Relaxed point defects in Al2MgGeN4 (Pmn21)

Each is one defect in a periodic cell, named by the atoms that it adds and removes. Nearby atoms may have rearranged, and its site needn't be the most stable one. Unless it was free, the lattice is the bulk crystal's, which may come from another functional.

Al in place of one N atom (Al17Ge8Mg8N31, charge +5, atomic moments summing to 0.5 μB), loosely relaxed in r2SCAN:
64
Lattice="6.3902 5.4445 -5.0776 6.3902 -5.4445 -5.0776 -6.3902 5.4445 -5.0776" pbc="T T T"
N 6.357 4.62 -13.194
Al 7.915 3.625 -12.714
Al 4.755 3.704 -12.672
N 8.049 3.622 -10.851
N 1.64 9.018 -10.89
N 6.338 1.073 -10.772
N 1.67 3.625 -10.768
N 4.645 3.615 -10.792
N 9.545 0.931 -10.633
N 3.156 6.334 -10.618
N 3.14 0.854 -10.492
Al 1.537 1.87 -10.152
Al 7.969 1.878 -10.161
Mg 6.368 4.584 -10.248
Al 1.566 7.276 -10.191
Al 4.723 1.877 -10.147
Ge 3.166 4.528 -10.148
N 3.138 -1.278 -8.385
N 9.547 -1.027 -8.283
N -1.48 1.894 -8.307
N 7.785 1.906 -8.3
N 1.439 7.282 -8.294
Mg 3.143 0.636 -8.242
N 1.539 1.98 -8.19
N 4.726 1.964 -8.195
N 3.145 4.363 -8.221
N 6.435 4.687 -8.155
N -1.563 7.341 -8.233
N 6.327 -0.816 -8.029
Al 1.392 3.841 -7.757
Mg 9.514 0.931 -7.658
Al 7.929 3.667 -7.68
Al 4.92 3.82 -7.746
Mg 3.178 6.409 -7.653
Al 4.744 -1.858 -7.647
Al 7.961 -1.768 -7.604
Ge -0.012 0.99 -7.587
Ge 6.307 1.037 -7.606
Al -1.892 3.51 -7.608
Ge -0.053 6.591 -7.532
Al 3.128 2.548 -6.834
N 1.719 3.575 -5.856
N 4.603 -1.82 -5.763
N 4.528 3.547 -5.847
N -1.707 3.593 -5.797
N 6.353 -4.346 -5.719
N 3.137 1.008 -5.66
N -0.048 1.093 -5.738
N 6.34 1.125 -5.731
Mg 6.318 -0.859 -5.529
Ge 3.13 -0.886 -5.162
Ge -3.257 4.404 -5.167
Mg 6.339 4.555 -5.151
Al 4.753 -3.576 -5.108
Al -1.638 1.814 -5.078
Mg -0.037 4.538 -5.059
Al 1.472 1.817 -4.995
Al 4.8 1.822 -5.007
Ge 3.15 4.608 -5.047
N 3.136 -0.972 -3.27
N -1.496 1.856 -3.208
N 1.477 1.933 -3.16
Mg 3.133 0.946 -2.49
Ge -0.007 1.026 -2.516

Al in place of one N atom (Al17Ge8Mg8N31, charge -1, atomic moments summing to 0.4 μB), loosely relaxed in r2SCAN:
64
Lattice="6.3902 5.4445 -5.0776 6.3902 -5.4445 -5.0776 -6.3902 5.4445 -5.0776" pbc="T T T"
N 6.39 4.637 -13.127
Al 4.783 3.732 -12.666
Al 7.997 3.732 -12.666
N 1.777 3.515 -10.902
N 4.684 3.63 -10.797
N 8.096 3.63 -10.798
N 1.678 9.047 -10.808
N 6.391 1.168 -10.728
N 3.214 0.87 -10.649
N 9.567 0.87 -10.649
N 3.152 6.3 -10.578
Al 4.771 1.865 -10.159
Al 8.009 1.865 -10.158
Mg 6.39 4.552 -10.181
Al 1.621 1.808 -10.148
Ge 3.171 4.471 -10.121
Al 1.575 7.29 -10.119
Mg 0 9.993 -10.13
Al 0 4.558 -8.367
N 3.208 -1.023 -8.273
N 9.572 -1.022 -8.273
N -1.583 1.741 -8.253
N 1.582 1.742 -8.253
N 4.894 1.873 -8.279
N 7.886 1.873 -8.279
N 3.334 4.34 -8.264
N -1.528 7.497 -8.268
N 1.527 7.497 -8.268
N 6.39 4.582 -8.084
N 6.39 -0.903 -8.032
Al 4.735 -1.886 -7.698
Al 8.045 -1.886 -7.697
Ge 6.39 0.987 -7.683
Mg -3.107 6.318 -7.674
Mg 3.107 6.318 -7.674
Mg 3.269 0.867 -7.594
Mg 9.51 0.867 -7.594
Ge 0 1.002 -7.595
Al 4.869 3.619 -7.597
Al 7.91 3.619 -7.597
Ge 0 6.61 -7.573
Al -1.849 3.479 -7.544
Al 1.849 3.479 -7.543
N 4.612 -1.931 -5.825
Mg 6.389 -0.933 -5.761
N 6.39 1.126 -5.801
N 6.39 -4.376 -5.703
N 0 1.09 -5.714
N -1.782 3.523 -5.655
N 1.782 3.523 -5.654
N 4.712 3.603 -5.73
N 3.239 0.855 -5.5
Mg 0 4.539 -5.306
Al 4.769 -3.637 -5.07
Ge -3.231 4.51 -5.057
Ge 3.231 4.509 -5.057
Ge 3.218 -0.973 -5.043
Al -1.624 1.772 -5.044
Al 1.624 1.772 -5.043
Al 4.815 1.846 -5.041
N 3.055 -1.104 -3.186
N -1.502 1.799 -3.183
N 1.502 1.798 -3.182
Ge 0 0.938 -2.503

Al in place of one N atom (Al17Ge8Mg8N31, charge -3, atomic moments summing to 0.6 μB), loosely relaxed in r2SCAN:
64
Lattice="6.3902 5.4445 -5.0776 6.3902 -5.4445 -5.0776 -6.3902 5.4445 -5.0776" pbc="T T T"
N 6.397 4.63 -13.088
Al 4.793 3.735 -12.65
Al 8.063 3.731 -12.666
N 1.797 3.5 -10.983
N 4.698 3.662 -10.78
N 8.199 3.674 -10.782
N 6.408 1.214 -10.708
N 9.581 0.873 -10.638
N 3.22 0.957 -10.577
N 3.129 6.286 -10.588
N 1.496 8.935 -10.638
Al 8.047 1.928 -10.164
Mg 6.466 4.532 -10.182
Al 1.621 1.831 -10.149
Al 4.776 1.891 -10.143
Ge 3.142 4.464 -10.135
Mg -0.056 9.997 -10.065
Al 1.516 7.206 -10.037
Al -0.151 4.573 -8.502
N 3.181 -1.015 -8.405
N 9.592 -1.008 -8.288
N -1.584 1.777 -8.264
N 1.547 1.773 -8.258
N 4.897 1.896 -8.282
N 7.907 1.912 -8.286
N 3.265 4.334 -8.264
N -1.519 7.512 -8.282
N 1.541 7.441 -8.176
N 6.434 -0.871 -8.132
N 6.384 4.555 -8.083
Al 4.738 -1.896 -7.935
Al 8.052 -1.879 -7.761
Mg 3.255 0.846 -7.676
Ge 6.402 1.005 -7.723
Mg 9.51 0.893 -7.611
Ge -0.01 1.004 -7.601
Al 1.716 3.519 -7.577
Al 4.832 3.626 -7.603
Mg 3.146 6.322 -7.641
Mg -3.11 6.37 -7.624
Ge -0.013 6.568 -7.549
Al -1.83 3.492 -7.395
Al 7.857 3.587 -7.435
N -3.374 4.434 -7.433
N 4.679 -2.021 -6.098
Mg 6.384 -0.968 -5.861
N 6.368 1.1 -5.856
N 6.415 -4.404 -5.703
N 0.012 1.065 -5.729
N 1.76 3.543 -5.679
N 4.696 3.615 -5.74
N 3.25 0.895 -5.583
N -1.731 3.464 -5.483
Ge -3.306 4.488 -5.284
Mg -0.011 4.567 -5.336
Al 4.792 -3.59 -5.116
Al 1.647 1.759 -5.094
Al 4.809 1.832 -5.073
Ge 3.219 4.513 -5.074
Ge 3.493 -0.983 -5.013
Al -1.616 1.702 -5.042
N -1.482 1.706 -3.215
N 1.504 1.8 -3.226
Ge 0.025 0.914 -2.509

Ge in place of one N atom (Al16Ge9Mg8N31, charge +1, atomic moments summing to 1.2 μB), loosely relaxed in r2SCAN:
64
Lattice="6.3902 5.4445 -5.0776 6.3902 -5.4445 -5.0776 -6.3902 5.4445 -5.0776" pbc="T T T"
N 6.39 4.598 -13.149
Al 4.781 3.702 -12.681
Al 7.998 3.701 -12.681
N 1.755 3.542 -10.859
N 6.39 1.135 -10.755
N 4.684 3.618 -10.807
N 8.096 3.618 -10.807
N 1.705 9.051 -10.822
N 3.213 0.875 -10.643
N 9.567 0.875 -10.643
N 3.17 6.312 -10.598
Al 1.615 1.804 -10.159
Al 4.77 1.861 -10.157
Al 8.011 1.861 -10.157
Mg 6.39 4.548 -10.19
Ge 3.188 4.486 -10.147
Al 1.595 7.299 -10.145
N 3.209 -1.053 -8.282
N 9.571 -1.052 -8.283
N -1.557 1.744 -8.263
N 1.556 1.744 -8.263
N 4.888 1.888 -8.279
N 7.892 1.888 -8.279
N 3.25 4.367 -8.27
Ge 0 4.538 -8.318
N -1.529 7.435 -8.274
N 1.527 7.434 -8.274
N 6.39 4.591 -8.093
N 6.39 -0.874 -8.008
Al 4.747 -1.874 -7.669
Al 8.033 -1.874 -7.669
Ge 6.39 1.02 -7.66
Mg 3.156 6.35 -7.659
Mg 3.267 0.843 -7.62
Mg 9.513 0.844 -7.62
Ge 0 0.951 -7.594
Al 4.846 3.642 -7.612
Al 7.933 3.642 -7.612
Ge -0.001 6.656 -7.564
Al -1.897 3.383 -7.51
Al 1.897 3.383 -7.51
N 4.636 -1.903 -5.781
N 6.39 1.133 -5.774
N 6.39 -4.373 -5.711
Mg 6.39 -0.905 -5.741
N 0 1.08 -5.725
N -1.733 3.552 -5.68
N 1.733 3.552 -5.68
N 4.686 3.607 -5.744
N 3.219 0.868 -5.521
Al 4.774 -3.641 -5.082
Ge 3.202 -0.958 -5.07
Al 4.794 1.855 -5.067
Ge -3.217 4.517 -5.064
Ge 3.217 4.517 -5.064
Mg 6.39 4.545 -5.087
Mg 0 4.553 -5.133
Al -1.607 1.78 -5.045
Al 1.607 1.78 -5.045
N 3.14 -1.077 -3.193
N -1.493 1.823 -3.184
N 1.492 1.823 -3.185
Mg 3.233 0.905 -2.581
Ge 0 0.949 -2.507

Ge in place of one N atom (Al16Ge9Mg8N31, charge +3), loosely relaxed in r2SCAN:
64
Lattice="6.3902 5.4445 -5.0776 6.3902 -5.4445 -5.0776 -6.3902 5.4445 -5.0776" pbc="T T T"
N 6.39 4.729 -12.914
Al 4.754 3.649 -12.723
Al 8.023 3.651 -12.726
N 1.741 3.625 -10.858
N 6.39 1.151 -10.785
N 4.733 3.581 -10.806
N 8.039 3.591 -10.805
Ge 6.389 5.003 -10.836
N 3.124 0.855 -10.706
N 9.657 0.86 -10.692
N 3.202 6.329 -10.669
N 1.702 9.037 -10.731
Al 4.655 1.722 -10.257
Al 8.123 1.726 -10.253
Al 1.589 1.875 -10.227
Ge 3.204 4.514 -10.149
Al 1.583 7.272 -10.144
Mg 6.385 3.123 -9.364
N -1.535 1.976 -8.357
N 1.554 1.986 -8.373
N 3.21 -1.009 -8.275
N 9.57 -1.011 -8.274
N 4.935 1.952 -8.346
N 7.843 1.954 -8.344
N 3.213 4.443 -8.283
N -1.493 7.345 -8.266
N 1.493 7.346 -8.265
N 6.388 -0.83 -8.12
N -0.001 4.644 -8.094
N 6.388 4.537 -7.921
Mg 3.203 0.971 -7.693
Mg 9.582 0.971 -7.697
Al -1.604 3.713 -7.656
Al 1.607 3.719 -7.657
Mg 3.224 6.392 -7.705
Al 4.81 -1.778 -7.646
Al 7.968 -1.778 -7.65
Ge 6.39 0.959 -7.61
Ge 0.017 1.305 -7.619
Ge -0.001 6.45 -7.611
Al 4.725 3.683 -7.502
Al 8.052 3.683 -7.502
N 6.391 -4.32 -5.779
N 4.647 -1.821 -5.777
N -1.713 3.639 -5.769
N 1.714 3.646 -5.771
N 6.389 1.082 -5.749
N 4.687 3.593 -5.654
N 3.185 0.885 -5.588
Al 4.806 -3.569 -5.139
Ge 3.185 -0.929 -5.069
Mg 6.389 -0.895 -5.134
Al 4.803 1.829 -5.067
Al -1.734 1.931 -5.089
Al 1.705 1.925 -5.112
Ge -3.206 4.515 -5.062
Ge 3.205 4.514 -5.06
Mg 0 4.575 -5.14
Mg 6.389 4.613 -5.14
N -1.46 1.894 -3.266
N 1.448 1.896 -3.276
N 3.178 -1.008 -3.203
Mg 3.16 0.949 -2.645
Ge -0.002 0.952 -2.576

Ge in place of one N atom (Al16Ge9Mg8N31, charge +5), loosely relaxed in r2SCAN:
64
Lattice="6.3902 5.4445 -5.0776 6.3902 -5.4445 -5.0776 -6.3902 5.4445 -5.0776" pbc="T T T"
N 6.361 4.617 -13.192
Al 7.934 3.634 -12.717
Al 4.752 3.704 -12.677
N 1.647 9.023 -10.888
N 6.341 1.077 -10.779
N 1.679 3.607 -10.794
N 4.645 3.613 -10.793
N 8.057 3.625 -10.849
N 9.542 0.934 -10.643
N 3.153 6.331 -10.609
N 3.147 0.854 -10.486
Al 1.547 1.863 -10.161
Al 7.972 1.882 -10.156
Ge 3.155 4.52 -10.163
Mg 6.37 4.58 -10.249
Al 1.564 7.281 -10.188
Al 4.727 1.875 -10.139
N 3.157 -1.269 -8.377
N 9.543 -1.032 -8.289
N -1.497 1.875 -8.309
N 7.794 1.904 -8.295
N 1.445 7.304 -8.294
Mg 3.17 0.635 -8.198
N 1.541 1.984 -8.185
N 4.742 1.963 -8.196
N 3.113 4.345 -8.222
N 6.433 4.68 -8.154
N -1.561 7.336 -8.243
N 6.333 -0.82 -8.045
Ge 1.231 3.908 -7.786
Al 7.94 3.666 -7.678
Al 4.925 3.801 -7.74
Mg 3.172 6.41 -7.661
Al 4.759 -1.858 -7.641
Al 7.957 -1.776 -7.615
Mg 9.513 0.924 -7.65
Ge -0.032 0.981 -7.588
Ge 6.318 1.023 -7.602
Al -1.867 3.503 -7.614
Mg -3.25 6.385 -7.563
Ge -0.037 6.648 -7.523
Al 3.083 2.59 -6.853
N 4.519 3.55 -5.854
N 4.621 -1.818 -5.755
N -1.708 3.589 -5.801
N 1.711 3.574 -5.838
N 6.357 -4.351 -5.718
N 3.136 1.012 -5.686
N -0.052 1.09 -5.74
N 6.342 1.115 -5.727
Mg 6.34 -0.869 -5.46
Ge 3.141 -0.887 -5.163
Ge -3.248 4.407 -5.155
Al 4.754 -3.58 -5.109
Al -1.64 1.816 -5.076
Mg -0.047 4.542 -5.062
Mg 6.343 4.552 -5.149
Al 1.473 1.799 -4.999
Al 4.794 1.82 -5.027
Ge 3.155 4.618 -5.048
N 3.153 -0.974 -3.269
N -1.495 1.853 -3.205
N 1.481 1.921 -3.166
Ge -0.007 1.022 -2.515

Ge in place of one N atom (Al16Ge9Mg8N31, charge -1), loosely relaxed in r2SCAN:
64
Lattice="6.3902 5.4445 -5.0776 6.3902 -5.4445 -5.0776 -6.3902 5.4445 -5.0776" pbc="T T T"
N 6.391 4.596 -13.137
Al 4.783 3.689 -12.67
Al 7.998 3.688 -12.67
N 1.778 3.489 -10.914
N 4.684 3.601 -10.8
N 8.097 3.601 -10.8
N 1.682 9.019 -10.811
N 3.212 0.84 -10.65
N 9.569 0.84 -10.65
N 6.391 1.144 -10.739
N 3.156 6.273 -10.583
Al 1.618 1.789 -10.156
Al 4.769 1.837 -10.16
Al 8.012 1.837 -10.16
Mg 6.39 4.523 -10.183
Ge 3.165 4.443 -10.131
Al 1.574 7.258 -10.133
Mg 0 9.965 -10.147
N 3.203 -1.054 -8.273
N 9.578 -1.054 -8.273
N -1.569 1.734 -8.259
N 1.569 1.734 -8.258
N 4.887 1.852 -8.288
N 7.893 1.852 -8.288
N 3.299 4.319 -8.263
Ge 0 4.518 -8.322
N -1.52 7.438 -8.268
N 1.52 7.438 -8.268
N 6.39 4.555 -8.086
N 6.39 -0.912 -8.049
Al 4.753 -1.896 -7.696
Al 8.028 -1.896 -7.696
Ge 6.39 0.966 -7.688
Mg 3.131 6.303 -7.673
Mg 3.26 0.845 -7.604
Mg 9.52 0.845 -7.604
Ge 0 0.964 -7.604
Al 4.854 3.596 -7.604
Al 7.926 3.596 -7.604
Ge 0 6.579 -7.569
Al -1.814 3.457 -7.533
Al 1.815 3.457 -7.534
N 4.613 -1.956 -5.836
N 6.391 1.125 -5.827
N 6.391 -4.403 -5.707
N 0.001 1.059 -5.723
N -1.784 3.495 -5.654
N 1.785 3.495 -5.654
N 4.71 3.575 -5.733
Mg 6.39 -0.936 -5.637
N 3.235 0.828 -5.505
Mg 0 4.51 -5.325
Al 4.772 -3.656 -5.078
Ge 3.225 -1.002 -5.053
Al 4.817 1.814 -5.055
Ge -3.231 4.479 -5.056
Ge 3.231 4.479 -5.056
Al -1.622 1.748 -5.046
Al 1.623 1.748 -5.046
N 3.092 -1.126 -3.185
N -1.497 1.78 -3.188
N 1.497 1.78 -3.187
Mg 3.26 0.858 -2.596
Ge 0 0.916 -2.507

Ge in place of one N atom (Al16Ge9Mg8N31, charge -3), loosely relaxed in r2SCAN:
64
Lattice="6.3902 5.4445 -5.0776 6.3902 -5.4445 -5.0776 -6.3902 5.4445 -5.0776" pbc="T T T"
N 6.39 4.62 -13.137
Al 4.794 3.632 -12.685
Al 7.987 3.632 -12.685
N 1.771 3.481 -10.87
N 4.68 3.551 -10.803
N 8.101 3.551 -10.804
N 1.677 9.075 -10.84
N 3.224 0.832 -10.652
N 9.557 0.831 -10.651
N 3.186 6.238 -10.639
Al 1.566 7.253 -10.283
Al 1.627 1.775 -10.164
Mg 6.391 4.484 -10.23
Al 4.81 1.786 -10.1
Al 7.97 1.787 -10.101
Ge 3.179 4.43 -10.134
Mg 0 9.954 -10.134
N 6.39 0.865 -9.948
N -1.619 7.485 -8.475
N 1.62 7.485 -8.476
N 3.214 -1.047 -8.258
N 9.566 -1.047 -8.258
N -1.542 1.774 -8.274
N 1.542 1.773 -8.274
N 3.279 4.357 -8.271
N 4.78 1.91 -8.204
N 8 1.91 -8.205
Ge 0.001 4.757 -8.202
N 6.39 4.559 -8.129
Ge 6.39 0.929 -7.953
N 6.39 -1.039 -7.94
Al 4.759 -1.911 -7.656
Al 8.022 -1.911 -7.656
Mg -3.068 6.313 -7.692
Mg 3.069 6.314 -7.691
Mg 3.218 0.852 -7.617
Mg 9.562 0.852 -7.619
Ge 0 0.978 -7.603
Al -1.778 3.504 -7.556
Al 1.778 3.504 -7.557
Al 4.835 3.629 -7.613
Al 7.946 3.629 -7.613
Ge 0.001 6.929 -7.517
N 6.391 1.124 -5.971
N 4.62 -1.963 -5.792
N 4.714 3.63 -5.762
N 6.391 -4.414 -5.716
N 0 1.051 -5.715
N -1.809 3.448 -5.668
N 1.809 3.448 -5.668
Mg 6.391 -0.892 -5.61
N 3.205 0.793 -5.56
Mg 0 4.397 -5.308
Al 4.826 1.808 -5.205
Al 4.764 -3.67 -5.086
Ge 3.212 -1.015 -5.056
Al -1.643 1.722 -5.039
Al 1.643 1.722 -5.039
Ge -3.223 4.465 -5.048
Ge 3.224 4.465 -5.048
N 3.11 -1.089 -3.194
N -1.514 1.761 -3.178
N 1.514 1.761 -3.177
Ge 0 0.906 -2.52

Ge in place of one N atom (Al16Ge9Mg8N31, charge +2, atomic moments summing to 0.6 μB), loosely relaxed in r2SCAN:
64
Lattice="6.3902 5.4445 -5.0776 6.3902 -5.4445 -5.0776 -6.3902 5.4445 -5.0776" pbc="T T T"
N 6.39 4.595 -13.156
Al 4.779 3.704 -12.693
Al 8.001 3.703 -12.693
N 6.39 1.112 -10.778
N 1.736 3.563 -10.806
N 4.682 3.613 -10.819
N 8.098 3.613 -10.82
N 1.715 9.053 -10.83
N 3.214 0.881 -10.646
N 9.567 0.881 -10.646
N 3.178 6.321 -10.609
Al 1.614 1.793 -10.158
Al 4.769 1.859 -10.165
Al 8.011 1.859 -10.165
Mg 6.39 4.547 -10.2
Ge 3.207 4.5 -10.146
Al 1.609 7.307 -10.147
N 3.224 -1.069 -8.292
N 9.556 -1.068 -8.292
N -1.563 1.724 -8.269
N 1.563 1.724 -8.269
N 4.896 1.887 -8.278
N 7.884 1.887 -8.278
N 3.272 4.379 -8.278
N -1.537 7.432 -8.282
N 1.535 7.431 -8.281
Ge 0 4.497 -8.153
N 6.39 4.599 -8.101
N 6.39 -0.873 -7.982
Mg 3.164 6.353 -7.661
Al 4.75 -1.875 -7.645
Al 8.03 -1.876 -7.645
Mg 3.277 0.822 -7.63
Mg 9.502 0.822 -7.63
Ge 0 0.945 -7.591
Ge 6.39 1.022 -7.642
Al 4.86 3.648 -7.618
Al 7.919 3.648 -7.618
Ge -0.001 6.693 -7.589
Al -1.979 3.339 -7.531
Al 1.977 3.339 -7.531
Mg 6.39 -0.894 -5.759
N 4.675 3.609 -5.752
N 6.39 -4.369 -5.719
N 4.654 -1.882 -5.728
N 0 1.078 -5.726
N 6.39 1.122 -5.736
N -1.708 3.572 -5.718
N 1.708 3.572 -5.718
N 3.212 0.877 -5.532
Al 4.776 -3.651 -5.08
Ge 3.182 -0.945 -5.069
Al -1.598 1.786 -5.053
Al 1.598 1.786 -5.053
Al 4.78 1.863 -5.069
Ge -3.209 4.525 -5.076
Ge 3.209 4.525 -5.076
Mg 6.39 4.547 -5.093
Mg 0 4.556 -5.059
N 3.117 -1.066 -3.2
N -1.491 1.838 -3.187
N 1.49 1.838 -3.187
Mg 3.226 0.909 -2.583
Ge 0 0.954 -2.514

Ge in place of one N atom (Al16Ge9Mg8N31, charge +4, atomic moments summing to 0.7 μB), loosely relaxed in r2SCAN:
64
Lattice="6.3902 5.4445 -5.0776 6.3902 -5.4445 -5.0776 -6.3902 5.4445 -5.0776" pbc="T T T"
N 6.352 4.624 -13.191
Al 7.901 3.59 -12.721
Al 4.742 3.719 -12.675
N 8.062 3.635 -10.852
N 1.643 9.018 -10.882
N 6.337 1.106 -10.764
N 1.683 3.598 -10.792
N 4.644 3.632 -10.786
N 9.545 0.942 -10.639
N 3.146 6.339 -10.603
N 3.164 0.845 -10.5
Mg 6.375 4.58 -10.25
Al 1.566 1.842 -10.159
Al 4.746 1.883 -10.154
Al 7.95 1.885 -10.173
Ge 3.156 4.527 -10.157
Al 1.549 7.279 -10.153
N 3.145 -1.301 -8.379
N 9.528 -0.989 -8.282
N -1.465 1.913 -8.299
N 7.793 1.91 -8.297
N 1.383 7.274 -8.276
N -1.608 7.424 -8.255
Mg 3.207 0.603 -8.196
N 1.597 1.898 -8.184
N 4.744 1.964 -8.198
N 3.129 4.338 -8.225
N 6.442 4.679 -8.151
N 6.326 -0.819 -8.048
Ge 1.229 3.842 -7.847
Al 7.953 3.664 -7.674
Al 4.927 3.803 -7.743
Mg 3.133 6.408 -7.664
Al 4.758 -1.866 -7.639
Al 7.955 -1.763 -7.612
Ge -0.008 0.979 -7.589
Ge 6.321 1.027 -7.601
Mg 9.527 0.973 -7.647
Al -1.78 3.587 -7.628
Mg -3.238 6.403 -7.58
Ge -0.146 6.491 -7.569
Al 3.089 2.574 -6.863
N 4.519 3.561 -5.862
N 4.629 -1.812 -5.752
N -1.699 3.586 -5.795
N 1.716 3.565 -5.847
N 6.359 -4.352 -5.713
N 3.139 1.012 -5.675
N -0.048 1.092 -5.736
N 6.333 1.118 -5.727
Mg 6.346 -0.863 -5.407
Ge 3.143 -0.883 -5.159
Ge -3.243 4.396 -5.162
Al 4.757 -3.574 -5.099
Al -1.639 1.818 -5.075
Mg 6.339 4.547 -5.142
Mg -0.041 4.573 -5.08
Al 1.477 1.809 -4.998
Al 4.787 1.841 -5.011
Ge 3.147 4.622 -5.049
N 3.156 -0.974 -3.266
N -1.503 1.84 -3.198
N 1.473 1.93 -3.163
Ge -0.008 1.019 -2.511

Ge in place of one N atom (Al16Ge9Mg8N31, charge -2, atomic moments summing to 0.6 μB), loosely relaxed in r2SCAN:
64
Lattice="6.3902 5.4445 -5.0776 6.3902 -5.4445 -5.0776 -6.3902 5.4445 -5.0776" pbc="T T T"
N 6.39 4.62 -13.152
Al 4.808 3.644 -12.671
Al 7.973 3.644 -12.671
N 1.763 3.487 -10.899
N 4.675 3.567 -10.795
N 8.106 3.568 -10.796
N 1.678 9.031 -10.829
N 3.206 0.833 -10.641
N 9.575 0.833 -10.641
N 3.175 6.248 -10.628
N 6.391 1.035 -10.522
Al 1.615 1.784 -10.162
Mg 6.39 4.492 -10.216
Al 1.587 7.245 -10.188
Al 4.777 1.808 -10.123
Al 8.004 1.808 -10.123
Ge 3.169 4.434 -10.137
Mg 0 9.955 -10.148
N -1.632 7.447 -8.369
N 1.632 7.447 -8.37
N 3.197 -1.047 -8.26
N 9.584 -1.046 -8.26
N -1.55 1.775 -8.27
N 1.55 1.776 -8.27
N 4.862 1.854 -8.252
N 7.919 1.854 -8.252
N 3.295 4.321 -8.27
Ge 0 4.712 -8.236
N 6.39 4.549 -8.11
N 6.39 -0.945 -8.04
Al 4.752 -1.896 -7.683
Al 8.029 -1.896 -7.683
Ge 6.39 0.945 -7.732
Mg 3.126 6.294 -7.672
Mg 3.228 0.854 -7.621
Mg 9.553 0.854 -7.621
Ge 0 0.977 -7.61
Al 4.849 3.599 -7.612
Al 7.932 3.599 -7.612
Al -1.78 3.499 -7.545
Al 1.781 3.499 -7.545
Ge 0 6.841 -7.478
N 6.39 1.117 -5.862
N 4.628 -1.958 -5.821
N 4.713 3.586 -5.752
N 6.391 -4.415 -5.717
N 0.001 1.05 -5.724
N -1.797 3.473 -5.656
N 1.798 3.473 -5.656
Mg 6.391 -0.927 -5.57
N 3.216 0.804 -5.549
Mg 0 4.465 -5.306
Al 4.776 -3.661 -5.084
Ge 3.222 -1.011 -5.059
Al 4.803 1.801 -5.11
Al -1.632 1.732 -5.047
Al 1.632 1.732 -5.047
Ge -3.234 4.465 -5.046
Ge 3.234 4.465 -5.047
N 3.096 -1.124 -3.192
N -1.498 1.777 -3.187
N 1.499 1.776 -3.187
Mg 3.265 0.849 -2.595
Ge 0 0.908 -2.519

Ge in place of one Mg atom (Al16Ge9Mg7N32, charge +1, atomic moments summing to 0.8 μB), loosely relaxed in r2SCAN:
64
Lattice="6.3902 5.4445 -5.0776 6.3902 -5.4445 -5.0776 -6.3902 5.4445 -5.0776" pbc="T T T"
N 6.39 4.579 -13.184
Al 4.807 3.624 -12.711
Al 7.974 3.624 -12.711
N 6.391 1.012 -10.821
N 1.712 3.585 -10.821
N 4.693 3.573 -10.829
N 8.088 3.573 -10.829
N 1.715 9.022 -10.83
N 3.194 0.871 -10.643
N 9.587 0.871 -10.643
N 3.2 6.317 -10.64
Al 1.599 1.821 -10.174
Al 4.768 1.825 -10.163
Al 8.013 1.825 -10.163
Ge 3.205 4.49 -10.169
Mg 6.39 4.542 -10.205
Al 1.61 7.266 -10.166
N 3.192 -1.068 -8.287
N 9.589 -1.068 -8.287
N -1.49 1.859 -8.292
N 1.491 1.859 -8.292
N 4.903 1.865 -8.288
N 7.878 1.865 -8.288
N 3.2 4.379 -8.293
N -1.488 7.305 -8.281
N 1.488 7.304 -8.281
N 6.391 -0.856 -8.056
N 0 4.571 -8.116
N 6.39 4.583 -8.098
Mg 3.195 0.908 -7.666
Mg 9.586 0.908 -7.666
Al -1.596 3.623 -7.682
Al 1.596 3.623 -7.682
Ge 0 6.39 -7.663
Mg 3.198 6.35 -7.674
Al 4.77 -1.834 -7.615
Al 8.011 -1.834 -7.615
Ge 0 0.957 -7.632
Ge 6.39 0.994 -7.602
Al 4.798 3.63 -7.636
Al 7.983 3.63 -7.636
N 6.391 -4.373 -5.75
N 0.001 1.073 -5.753
N -1.712 3.594 -5.775
N 1.713 3.594 -5.775
N 4.676 3.578 -5.752
N 4.679 -1.859 -5.744
N 6.391 1.077 -5.733
N 3.192 0.872 -5.563
Al 4.792 -3.623 -5.096
Ge 3.185 -0.954 -5.091
Mg 6.39 -0.905 -5.142
Al -1.599 1.803 -5.092
Al 1.599 1.803 -5.092
Al 4.781 1.822 -5.088
Ge -3.22 4.506 -5.079
Ge 0 4.514 -5.094
Ge 3.221 4.506 -5.079
Mg 6.391 4.538 -5.138
N 3.19 -1.065 -3.215
N -1.488 1.871 -3.215
N 1.488 1.871 -3.215
Mg 3.192 0.906 -2.596
Ge 0 0.962 -2.549

Ge in place of one Al atom (Al15Ge9Mg8N32, charge -1), loosely relaxed in r2SCAN:
64
Lattice="6.3902 5.4445 -5.0776 6.3902 -5.4445 -5.0776 -6.3902 5.4445 -5.0776" pbc="T T T"
N 6.38 4.602 -13.158
Al 4.801 3.635 -12.69
Al 7.988 3.651 -12.724
N 6.501 1.094 -10.817
N 1.689 3.487 -10.786
N 4.694 3.579 -10.805
N 8.103 3.605 -10.835
N 1.729 9.022 -10.829
N 9.544 0.877 -10.608
N 3.168 6.258 -10.632
Al 4.905 1.816 -10.175
Mg 6.394 4.529 -10.197
Al 1.607 7.267 -10.165
Ge 1.588 1.534 -10.108
Al 8.022 1.856 -10.145
Ge 3.176 4.432 -10.137
N 3.199 -1.036 -8.293
N -1.51 1.873 -8.274
N 4.908 1.872 -8.276
N 7.875 1.874 -8.265
N 3.186 4.383 -8.253
N 1.497 7.33 -8.288
N -1.453 7.354 -8.311
N 9.576 -1.074 -8.245
N 6.393 -0.873 -8.078
N 1.455 1.934 -8.079
N -0.013 4.61 -8.077
N 6.383 4.568 -8.108
Mg 3.185 0.931 -7.651
Al 7.973 -1.861 -7.605
Al 4.783 -1.815 -7.636
Mg 9.57 0.903 -7.647
Ge -0.029 0.974 -7.571
Ge 6.391 0.954 -7.61
Al -1.602 3.638 -7.607
Al 4.795 3.633 -7.612
Al 7.981 3.637 -7.622
Al 1.573 3.683 -7.56
Ge 0.003 6.434 -7.605
Mg 3.188 6.363 -7.638
N 6.113 -4.39 -5.832
N 4.662 -1.832 -5.75
N -2.712 6.15 -5.79
N -0.021 1.041 -5.695
N 6.393 1.058 -5.735
N -1.694 3.499 -5.747
N 1.691 3.62 -5.683
N 4.684 3.603 -5.732
N 3.196 0.905 -5.534
Al 4.695 -3.585 -5.075
Ge 3.187 -0.924 -5.09
Mg 6.39 -0.934 -5.108
Al -1.633 1.782 -5.092
Al 1.578 1.84 -5.09
Al 4.805 1.847 -5.093
Ge -3.147 4.506 -5.116
Mg -0.041 4.564 -5.123
Mg 6.421 4.598 -5.124
Ge 3.193 4.505 -5.048
N 3.187 -1.08 -3.227
N 1.467 1.837 -3.197
N -1.534 1.882 -3.239
Mg 3.238 0.908 -2.65
Ge -0.065 0.958 -2.571
